Relaxed structures: Sc2NiAl4Si2

The outermost plane of Sc on both faces of a (001) film of Sc2NiAl4Si2 was replaced by Mg, Lu or Hf. The film has 9 atoms in its cell. They relaxed, at the in-plane lattice that an earlier step gave it.

A (001) film of Sc2NiAl4Si2, about 9 Å thick (on the ordered crystal's own axes), relaxed in PBEsol (VASP):
9
Lattice="3.9712 0 0 0 3.9712 0 0 0 19.9771" pbc="T T F"
Sc 1.986 1.986 6.65
Si 0 0 6.774
Al 1.986 0 8.663
Al 0 1.986 8.663
Ni 1.986 1.986 9.989
Al 1.986 0 11.314
Al 0 1.986 11.314
Si 0 0 13.204
Sc 1.986 1.986 13.327

A (001) film of Sc2NiAl4Si2, about 9 Å thick (on the ordered crystal's own axes), relaxed in LDA (our DFT code):
9
Lattice="3.9712 0 0 0 3.9712 0 0 0 19.9771" pbc="T T F"
Sc 1.986 1.986 6.709
Si 0 0 6.819
Al 1.986 0 8.681
Al 0 1.986 8.681
Ni 1.986 1.986 9.989
Al 1.986 0 11.296
Al 0 1.986 11.296
Si 0 0 13.158
Sc 1.986 1.986 13.268

A (001) film of Sc2NiAl4Si2, about 9 Å thick (on the ordered crystal's own axes), relaxed in r2SCAN (our DFT code):
9
Lattice="3.9712 0 0 0 3.9712 0 0 0 19.9771" pbc="T T F"
Sc 1.986 1.986 6.64
Si 0 0 6.782
Al 1.986 0 8.667
Al 0 1.986 8.667
Ni 1.986 1.986 9.989
Al 1.986 0 11.31
Al 0 1.986 11.31
Si 0 0 13.195
Sc 1.986 1.986 13.337

A (001) film of Sc2NiAl4Si2, about 9 Å thick (on the ordered crystal's own axes), relaxed in TM (VASP):
9
Lattice="3.9712 0 0 0 3.9712 0 0 0 19.9771" pbc="T T F"
Sc 1.986 1.986 6.657
Si 0 0 6.801
Al 1.986 0 8.671
Al 0 1.986 8.671
Ni 1.986 1.986 9.989
Al 1.986 0 11.306
Al 0 1.986 11.306
Si 0 0 13.176
Sc 1.986 1.986 13.32

A (001) film of Sc2NiAl4Si2, about 9 Å thick (on the ordered crystal's own axes), relaxed in optB88-vdW (CP2K):
9
Lattice="3.9712 0 0 0 3.9712 0 0 0 19.9771" pbc="T T F"
Sc 1.986 1.986 6.61
Si 0 0 6.715
Al 1.986 0 8.648
Al 0 1.986 8.648
Ni 1.986 1.986 9.989
Al 1.986 0 11.329
Al 0 1.986 11.329
Si 0 0 13.262
Sc 1.986 1.986 13.367

A (001) film of Sc2NiAl4Si2, about 9 Å thick (on the ordered crystal's own axes), with Mg for the outermost Sc, relaxed in PBEsol (VASP):
9
Lattice="3.9712 0 0 0 3.9712 0 0 0 19.6681" pbc="T T F"
Mg 1.986 1.986 6.202
Si 0 0 6.667
Al 1.986 0 8.469
Al 0 1.986 8.469
Ni 1.986 1.986 9.834
Al 1.986 0 11.199
Al 0 1.986 11.199
Si 0 0 13.002
Mg 1.986 1.986 13.466

A (001) film of Sc2NiAl4Si2, about 9 Å thick (on the ordered crystal's own axes), with Mg for the outermost Sc, relaxed in LDA (our DFT code):
9
Lattice="3.9712 0 0 0 3.9712 0 0 0 19.6681" pbc="T T F"
Mg 1.986 1.986 6.266
Si 0 0 6.718
Al 1.986 0 8.494
Al 0 1.986 8.494
Ni 1.986 1.986 9.834
Al 1.986 0 11.174
Al 0 1.986 11.174
Si 0 0 12.951
Mg 1.986 1.986 13.402

A (001) film of Sc2NiAl4Si2, about 9 Å thick (on the ordered crystal's own axes), with Mg for the outermost Sc, relaxed in r2SCAN (our DFT code):
9
Lattice="3.9712 0 0 0 3.9712 0 0 0 19.6681" pbc="T T F"
Mg 1.986 1.986 6.262
Si 0 0 6.684
Al 1.986 0 8.48
Al 0 1.986 8.48
Ni 1.986 1.986 9.834
Al 1.986 0 11.188
Al 0 1.986 11.188
Si 0 0 12.984
Mg 1.986 1.986 13.406

A (001) film of Sc2NiAl4Si2, about 9 Å thick (on the ordered crystal's own axes), with Mg for the outermost Sc, relaxed in TM (VASP):
9
Lattice="3.9712 0 0 0 3.9712 0 0 0 19.6681" pbc="T T F"
Mg 1.986 1.986 6.284
Si 0 0 6.685
Al 1.986 0 8.478
Al 0 1.986 8.478
Ni 1.986 1.986 9.834
Al 1.986 0 11.19
Al 0 1.986 11.19
Si 0 0 12.983
Mg 1.986 1.986 13.384

A (001) film of Sc2NiAl4Si2, about 9 Å thick (on the ordered crystal's own axes), with Mg for the outermost Sc, relaxed in optB88-vdW (CP2K):
9
Lattice="3.9712 0 0 0 3.9712 0 0 0 19.6681" pbc="T T F"
Mg 1.986 1.986 6.01
Si 0 0 6.65
Al 1.986 0 8.444
Al 0 1.986 8.444
Ni 1.986 1.986 9.834
Al 1.986 0 11.224
Al 0 1.986 11.224
Si 0 0 13.018
Mg 1.986 1.986 13.658

A (001) film of Sc2NiAl4Si2, about 9 Å thick (on the ordered crystal's own axes), with Lu for the outermost Sc, relaxed in PBEsol (VASP):
9
Lattice="3.9712 0 0 0 3.9712 0 0 0 19.6681" pbc="T T F"
Lu 1.986 1.986 6.384
Si 0 0 6.626
Al 1.986 0 8.517
Al 0 1.986 8.517
Ni 1.986 1.986 9.834
Al 1.986 0 11.151
Al 0 1.986 11.151
Si 0 0 13.042
Lu 1.986 1.986 13.284

A (001) film of Sc2NiAl4Si2, about 9 Å thick (on the ordered crystal's own axes), with Lu for the outermost Sc, relaxed in LDA (our DFT code):
9
Lattice="3.9712 0 0 0 3.9712 0 0 0 19.6681" pbc="T T F"
Lu 1.986 1.986 6.448
Si 0 0 6.661
Al 1.986 0 8.535
Al 0 1.986 8.535
Ni 1.986 1.986 9.834
Al 1.986 0 11.133
Al 0 1.986 11.133
Si 0 0 13.007
Lu 1.986 1.986 13.22

A (001) film of Sc2NiAl4Si2, about 9 Å thick (on the ordered crystal's own axes), with Lu for the outermost Sc, relaxed in r2SCAN (our DFT code):
9
Lattice="3.9712 0 0 0 3.9712 0 0 0 19.6681" pbc="T T F"
Lu 1.986 1.986 6.381
Si 0 0 6.635
Al 1.986 0 8.522
Al 0 1.986 8.522
Ni 1.986 1.986 9.834
Al 1.986 0 11.146
Al 0 1.986 11.146
Si 0 0 13.033
Lu 1.986 1.986 13.287

A (001) film of Sc2NiAl4Si2, about 9 Å thick (on the ordered crystal's own axes), with Lu for the outermost Sc, relaxed in optB88-vdW (CP2K):
9
Lattice="3.9712 0 0 0 3.9712 0 0 0 19.6681" pbc="T T F"
Lu 1.986 1.986 6.331
Si 0 0 6.572
Al 1.986 0 8.502
Al 0 1.986 8.502
Ni 1.986 1.986 9.834
Al 1.986 0 11.166
Al 0 1.986 11.166
Si 0 0 13.096
Lu 1.986 1.986 13.337

A (001) film of Sc2NiAl4Si2, about 9 Å thick (on the ordered crystal's own axes), with Hf for the outermost Sc, relaxed in PBEsol (VASP):
9
Lattice="3.9712 0 0 0 3.9712 0 0 0 19.6681" pbc="T T F"
Si 0 0 6.462
Hf 1.986 1.986 6.555
Al 1.986 0 8.509
Al 0 1.986 8.509
Ni 1.986 1.986 9.834
Al 1.986 0 11.159
Al 0 1.986 11.159
Hf 1.986 1.986 13.114
Si 0 0 13.206

A (001) film of Sc2NiAl4Si2, about 9 Å thick (on the ordered crystal's own axes), with Hf for the outermost Sc, relaxed in LDA (our DFT code):
9
Lattice="3.9712 0 0 0 3.9712 0 0 0 19.6681" pbc="T T F"
Si 0 0 6.503
Hf 1.986 1.986 6.606
Al 1.986 0 8.527
Al 0 1.986 8.527
Ni 1.986 1.986 9.834
Al 1.986 0 11.141
Al 0 1.986 11.141
Hf 1.986 1.986 13.062
Si 0 0 13.165

A (001) film of Sc2NiAl4Si2, about 9 Å thick (on the ordered crystal's own axes), with Hf for the outermost Sc, relaxed in r2SCAN (our DFT code):
9
Lattice="3.9712 0 0 0 3.9712 0 0 0 19.6681" pbc="T T F"
Si 0 0 6.466
Hf 1.986 1.986 6.551
Al 1.986 0 8.51
Al 0 1.986 8.51
Ni 1.986 1.986 9.834
Al 1.986 0 11.158
Al 0 1.986 11.158
Hf 1.986 1.986 13.117
Si 0 0 13.202

A (001) film of Sc2NiAl4Si2, about 9 Å thick (on the ordered crystal's own axes), with Hf for the outermost Sc, relaxed in TM (VASP):
9
Lattice="3.9712 0 0 0 3.9712 0 0 0 19.6681" pbc="T T F"
Si 0 0 6.493
Hf 1.986 1.986 6.568
Al 1.986 0 8.515
Al 0 1.986 8.515
Ni 1.986 1.986 9.834
Al 1.986 0 11.153
Al 0 1.986 11.153
Hf 1.986 1.986 13.1
Si 0 0 13.175

A (001) film of Sc2NiAl4Si2, about 9 Å thick (on the ordered crystal's own axes), with Hf for the outermost Sc, relaxed in optB88-vdW (CP2K):
9
Lattice="3.9712 0 0 0 3.9712 0 0 0 19.6681" pbc="T T F"
Si 0 0 6.341
Hf 1.986 1.986 6.511
Al 1.986 0 8.497
Al 0 1.986 8.497
Ni 1.986 1.986 9.834
Al 1.986 0 11.171
Al 0 1.986 11.171
Hf 1.986 1.986 13.157
Si 0 0 13.327
